Relaxed point defects in MgZnO2 (P4/mmm)

Each is one defect in a periodic cell, named by the atoms that it adds and removes. Nearby atoms may have rearranged, and its site needn't be the most stable one. Unless it was free, the lattice is the bulk crystal's, which may come from another functional.

Cu in place of one Mg atom (CuMg17O36Zn18, charge -1), loosely relaxed in r2SCAN:
72
Lattice="-2.9992 -2.9992 8.4692 5.9985 -5.9985 4.2346 2.9992 8.9977 0" pbc="T T T"
Cu 0.006 0.001 0.009
Zn 1.48 -1.483 2.082
O 2.989 -0.001 2.11
Zn 1.485 1.489 2.087
O 3.014 3.012 2.121
Zn 1.503 4.495 2.1
Zn 4.513 4.511 2.119
O 3 6.006 2.108
O 0.006 0.003 2.246
O 4.407 -4.411 4.24
Mg 2.977 -2.975 4.231
Mg 5.996 -3.035 4.234
O 1.504 -1.502 4.248
O 4.491 -1.483 4.231
Mg 2.987 0.008 4.23
Mg 5.976 -0.023 4.231
O 7.409 1.415 4.235
O 1.504 1.509 4.241
O 4.481 1.5 4.225
Mg 0.002 3.002 4.234
Mg 2.998 3.005 4.229
Mg 6.026 3 4.233
O 1.506 4.495 4.213
O 4.481 4.507 4.233
Mg 2.987 6.008 4.23
Mg -0.001 -0.002 4.274
Zn 4.516 -4.52 6.328
O 5.997 -3.007 6.345
Zn 4.489 -1.514 6.345
O 5.988 -0.011 6.349
Zn 4.503 1.497 6.333
Zn 7.522 1.52 6.323
O 3.012 2.996 6.337
O 6.006 2.996 6.348
Zn 4.498 4.498 6.35
O -0.006 -2.998 6.352
O 2.989 -2.996 6.362
Zn -1.524 -1.522 6.376
Zn 1.494 -1.498 6.367
O 0.011 0.012 6.351
O 2.999 -0.002 6.351
Zn 1.512 1.515 6.356
O 0.002 3.004 6.356
Zn 1.481 4.521 6.371
Mg 5.999 -0.005 8.427
Mg 3.011 -6.002 8.471
O 1.514 -4.507 8.466
O 4.5 -4.494 8.486
Mg -0.026 -3 8.465
Mg 3 -3.011 8.473
O 1.521 -1.502 8.475
O 4.49 -1.513 8.458
O -1.411 -1.416 8.464
Mg 0.023 0.02 8.469
Mg 3.014 -0.005 8.472
O -1.499 1.498 8.468
O 1.506 1.482 8.469
O 4.502 1.501 8.453
O 7.494 1.499 8.467
Mg 0.001 3.034 8.466
Mg 3.024 2.971 8.468
O 1.592 4.408 8.459
O 5.992 -0.004 10.454
O 3.001 -6.006 10.593
Zn 1.488 -4.513 10.58
Zn 4.495 -4.495 10.601
O 2.984 -3.013 10.579
Zn 1.501 -1.5 10.585
Zn 4.517 -1.487 10.615
O 3.01 -0.001 10.589
Zn 4.521 1.481 10.621
O 2.999 3 10.584

Cu in place of one Mg atom (CuMg17O36Zn18, charge +1, atomic moments summing to 1.9 μB), loosely relaxed in r2SCAN:
72
Lattice="-2.9992 -2.9992 8.4692 5.9985 -5.9985 4.2346 2.9992 8.9977 0" pbc="T T T"
O -0.003 0.001 2.044
Zn 1.51 -1.507 2.137
O 2.989 -0.002 2.115
Zn 1.512 1.512 2.14
O 2.998 3 2.107
Zn 1.502 4.498 2.112
Zn 4.499 4.5 2.116
O 2.999 6.012 2.112
O 4.543 -4.547 4.231
Mg 2.974 -2.976 4.234
Mg 5.996 -2.999 4.233
O 1.483 -1.486 4.233
O 4.49 -1.52 4.23
O 7.497 -1.5 4.233
Mg 2.998 0 4.236
Mg 5.976 -0.025 4.229
O 1.493 1.494 4.234
O 4.509 1.495 4.229
O 7.544 1.542 4.228
Mg 0.002 3 4.233
Mg 3.004 3 4.233
Mg 5.994 2.996 4.231
O 1.497 4.509 4.233
O 4.511 4.503 4.23
Mg 3 5.999 4.233
O 1.499 7.497 4.233
Mg -0.002 0.002 4.268
O 2.998 -3.003 6.342
O 5.997 -3.008 6.346
Zn -1.489 -1.492 6.335
Zn 4.495 -1.503 6.346
O 6.004 -0.001 6.329
Zn 4.501 1.497 6.341
O 6.009 2.996 6.346
Zn 1.513 4.486 6.33
Zn 4.499 4.498 6.35
Zn 4.486 -4.487 6.371
O -0.01 -2.997 6.355
Zn 1.499 -1.498 6.359
O -0.004 0 6.371
O 3 0 6.351
Zn 1.504 1.502 6.354
Zn 7.488 1.491 6.365
O 0.002 3.007 6.354
O 3.002 3.002 6.359
Mg 5.999 -0.004 8.433
Mg 3.001 -5.999 8.467
O 1.488 -4.506 8.47
O 4.504 -4.506 8.468
Cu -2.999 -2.998 8.468
Mg 0.006 -2.999 8.47
Mg 2.993 -3.001 8.467
O -1.542 -1.543 8.473
O 1.489 -1.494 8.471
O 4.505 -1.498 8.467
Mg 0.022 0.027 8.471
Mg 3.004 -0.002 8.465
O 1.511 1.518 8.47
O 4.516 1.487 8.467
Mg 0.003 2.996 8.467
Mg 3.023 2.977 8.467
O 1.454 4.547 8.47
O 0 -5.999 10.585
O 3 -6.013 10.589
Zn 1.5 -4.501 10.583
Zn 4.498 -4.499 10.588
O 3.002 -3.001 10.593
Zn 1.5 -1.501 10.585
Zn 4.488 -1.513 10.561
O 3.01 0.001 10.586
Zn 4.49 1.506 10.563
O 6.002 -0.002 10.657

Cu in place of one Mg atom (CuMg35O72Zn36, atomic moments summing to 1 μB), relaxed in r2SCAN:
144
Lattice="0 8.9977 -8.4692 8.9977 0 -8.4692 -8.9977 0 -8.4692" pbc="T T T"
Mg -0.001 5.998 -21.161
O -1.509 7.49 -21.146
O 1.507 7.49 -21.146
O 0.001 2.991 -19.061
Zn -1.5 4.491 -19.056
Zn 1.501 4.492 -19.056
O 3.007 5.991 -19.05
Zn -4.507 7.498 -19.056
Zn 4.506 7.498 -19.056
O -3.007 5.991 -19.049
O 0 5.99 -19.045
Zn -1.506 7.492 -19.045
Zn 1.506 7.492 -19.045
Mg 0.002 2.982 -16.938
O -1.502 4.484 -16.938
O 1.501 4.486 -16.938
Mg -3.004 5.995 -16.938
Mg 0 5.987 -16.938
Mg 3.003 5.994 -16.938
O -4.516 7.496 -16.938
O -1.506 7.492 -16.938
O 1.505 7.493 -16.938
O 4.51 7.496 -16.938
O 7.514 7.515 -16.936
Mg 6.015 8.994 -16.938
Zn -1.483 1.483 -14.8
Zn 1.482 1.483 -14.802
O -2.992 2.991 -14.825
O 0 2.991 -14.816
O 2.992 2.993 -14.823
Zn -4.499 4.499 -14.821
Zn -1.5 4.491 -14.82
Zn 1.5 4.491 -14.82
Zn 4.498 4.499 -14.82
O -6.007 6.007 -14.825
O -3.007 5.991 -14.827
O -0.001 5.989 -14.831
O 3.006 5.991 -14.826
O 6.004 6.004 -14.823
Zn -7.516 7.515 -14.8
Zn -4.507 7.498 -14.82
Zn -1.506 7.492 -14.832
Zn 1.506 7.492 -14.832
Zn 4.506 7.497 -14.82
Zn 7.513 7.514 -14.802
O -0.002 0 -14.681
Mg -3 0 -12.692
Mg 2.999 0 -12.692
O -4.499 1.501 -12.703
O -1.508 1.508 -12.677
O 1.507 1.508 -12.677
O 4.498 1.501 -12.703
Mg -5.999 3 -12.706
Mg -3 3 -12.701
Mg 0 3 -12.691
Mg 2.999 2.999 -12.7
Mg 5.998 2.999 -12.706
O -7.498 4.499 -12.703
O -4.499 4.499 -12.704
O -1.501 4.499 -12.704
O 1.5 4.499 -12.703
O 4.498 4.499 -12.702
O 7.497 4.499 -12.704
Mg -5.998 5.998 -12.701
Mg -3 5.999 -12.707
Mg -0.001 5.998 -12.716
Mg 2.999 5.998 -12.706
Mg 5.998 5.998 -12.701
O -4.499 7.497 -12.704
O -1.508 7.49 -12.731
O 1.507 7.49 -12.73
O 4.498 7.497 -12.704
Mg -0.001 0 -12.648
O -6.008 0 -10.591
O -3.009 0 -10.576
O -0.001 0 -10.565
O 3.008 0 -10.576
O 6.007 0 -10.591
Zn -7.514 1.484 -10.606
Zn -4.507 1.501 -10.587
Zn -1.506 1.506 -10.576
Zn 1.505 1.506 -10.576
Zn 4.506 1.5 -10.587
Zn 7.515 1.483 -10.607
O -6.005 2.993 -10.584
O -3.007 3.007 -10.581
O 0 3.009 -10.576
O 3.007 3.007 -10.58
O 6.006 2.991 -10.582
Zn -4.499 4.499 -10.587
Zn -1.501 4.507 -10.587
Zn 1.499 4.507 -10.587
Zn 4.498 4.499 -10.586
O -2.993 6.005 -10.584
O -0.001 6.008 -10.591
O 2.991 6.006 -10.582
Zn -1.483 7.515 -10.605
Zn 1.482 7.515 -10.608
Mg -6.016 0.003 -8.469
Mg -3.011 -0.001 -8.469
Mg 0 0 -8.469
Mg 3.011 0.001 -8.469
O -7.515 1.484 -8.47
O -4.512 1.502 -8.469
O -1.506 1.505 -8.469
O 1.505 1.506 -8.469
O 4.515 1.502 -8.469
O 7.527 1.47 -8.469
Mg -5.994 3.004 -8.469
Mg -3.004 3.003 -8.469
Mg -0.001 3.011 -8.469
Mg 3.004 3.004 -8.469
Mg 5.995 3.003 -8.469
O -4.499 4.499 -8.469
O -1.502 4.511 -8.468
O 1.501 4.514 -8.469
O 4.498 4.499 -8.469
Mg -3.004 5.994 -8.469
Mg -0.003 6.016 -8.469
Mg 3.002 5.995 -8.469
O 1.47 7.528 -8.469
O -3.009 0 -6.362
O 0 0 -6.372
O 3.008 0.001 -6.361
Zn -4.507 1.5 -6.351
Zn -1.507 1.506 -6.362
Zn 1.506 1.506 -6.362
Zn 4.506 1.5 -6.351
O -3.007 3.006 -6.357
O 0 3.008 -6.362
O 3.006 3.007 -6.358
Zn -1.501 4.506 -6.351
Zn 1.499 4.507 -6.351
O -6.008 0 -6.347
O 6.007 0 -6.346
O -0.002 6.007 -6.346
Mg 0 0.001 -4.29
O -1.508 1.508 -4.261
O 1.508 1.508 -4.261
Mg -3 0 -4.246
Mg 3 0.001 -4.246
Mg 0 3 -4.246
O 0.001 0 -2.257
Cu -0.001 0 0
